Relaxed surfaces of Ba3Rh2O9 (P63/mmc)

Miller indices refer to the conventional cell with roughly a = 5.8 Å, c = 14.2 Å. A slab's termination, or an adsorbate's site, needn't be the most stable one. Unless it was free, the lattice is the bulk crystal's, which may come from another functional.

A (0001) slab (6 Ba, 18 O and 4 Rh atoms), relaxed in r2SCAN:
28
Lattice="5.8139 0 0 -2.907 5.035 0 0 0 27.5885" pbc="T T F"
O 1.511 0.872 7.956
O 4.303 0.872 7.956
O 2.907 3.291 7.956
Ba 0 3.357 8.115
Rh 2.907 1.678 8.804
O 2.907 0.164 10.224
O 1.596 2.435 10.224
O 4.218 2.435 10.224
Ba 0 0 10.278
Rh 2.907 1.678 11.599
O 1.542 0.89 12.536
O 4.272 0.89 12.536
O 2.907 3.255 12.536
Ba 0 3.357 12.582
Ba 2.907 1.678 15.007
O 0 1.78 15.053
O -1.365 4.145 15.053
O 1.365 4.145 15.053
Rh 0 3.357 15.99
Ba 0 0 17.311
O -1.311 2.6 17.364
O 1.311 2.6 17.364
O 0 4.871 17.364
Rh 0 3.357 18.785
Ba 2.907 1.678 19.473
O 0 1.744 19.633
O -1.396 4.163 19.633
O 1.396 4.163 19.633

A (10-10) slab (18 Ba, 54 O and 12 Rh atoms), relaxed in r2SCAN:
84
Lattice="5.8139 0 0 0 14.2572 0 0 0 30.9051" pbc="T T F"
Ba 0 3.565 8.143
O 2.907 3.564 8.104
O 1.505 1.233 8.831
O 4.309 1.233 8.831
O 1.505 5.896 8.831
O 4.309 5.896 8.831
Rh 2.907 2.168 9.539
Rh 2.907 4.962 9.539
O 0 8.336 9.658
O 0 13.05 9.658
Ba 2.907 8.263 9.778
Ba 2.907 13.123 9.777
O 1.589 3.565 10.303
O 4.225 3.565 10.303
O 1.322 10.693 10.493
O 4.491 10.693 10.493
O 2.907 1.275 11.164
O 2.907 5.854 11.164
Rh 0 9.32 11.193
Rh 0 12.067 11.193
Ba 0 1.233 11.325
Ba 0 5.896 11.325
O 1.369 8.383 12.009
O 4.445 8.383 12.009
O 1.37 13.003 12.009
O 4.444 13.003 12.009
O 0 10.693 12.715
Ba 2.907 3.565 12.929
Ba 2.907 10.693 12.922
O 0 3.565 13.135
O 1.37 1.252 13.853
O 4.444 1.252 13.853
O 1.37 5.877 13.853
O 4.444 5.877 13.853
Rh 0 2.177 14.644
Rh 0 4.952 14.644
Ba 0 8.378 14.577
Ba 0 13.009 14.578
O 2.907 8.386 14.68
O 2.907 13 14.68
O 1.302 3.564 15.391
O 4.512 3.564 15.391
O 1.605 10.693 15.514
O 4.209 10.693 15.514
O 0 1.257 16.225
O 0 5.872 16.225
Ba 2.907 1.249 16.328
Ba 2.907 5.88 16.327
Rh 2.907 9.306 16.261
Rh 2.907 12.081 16.261
O 1.537 8.38 17.052
O 4.277 8.38 17.052
O 1.537 13.006 17.052
O 4.277 13.006 17.052
O 2.907 10.693 17.77
Ba 0 3.565 17.983
Ba 0 10.693 17.976
O 2.907 3.565 18.19
O 1.538 1.254 18.896
O 4.276 1.254 18.896
O 1.537 5.875 18.896
O 4.277 5.875 18.896
Ba 2.907 8.362 19.58
Ba 2.907 13.025 19.58
Rh 2.907 2.191 19.712
Rh 2.907 4.938 19.712
O 0 8.404 19.741
O 0 12.983 19.741
O 1.585 3.564 20.412
O 4.229 3.564 20.412
O 1.318 10.693 20.602
O 4.496 10.693 20.602
Ba 0 1.135 21.127
Ba 0 5.995 21.128
O 2.907 1.207 21.247
O 2.907 5.922 21.247
Rh 0 9.296 21.366
Rh 0 12.09 21.366
O 1.402 8.361 22.074
O 4.412 8.361 22.074
O 1.402 13.025 22.074
O 4.412 13.025 22.074
O 0 10.693 22.801
Ba 2.907 10.693 22.762
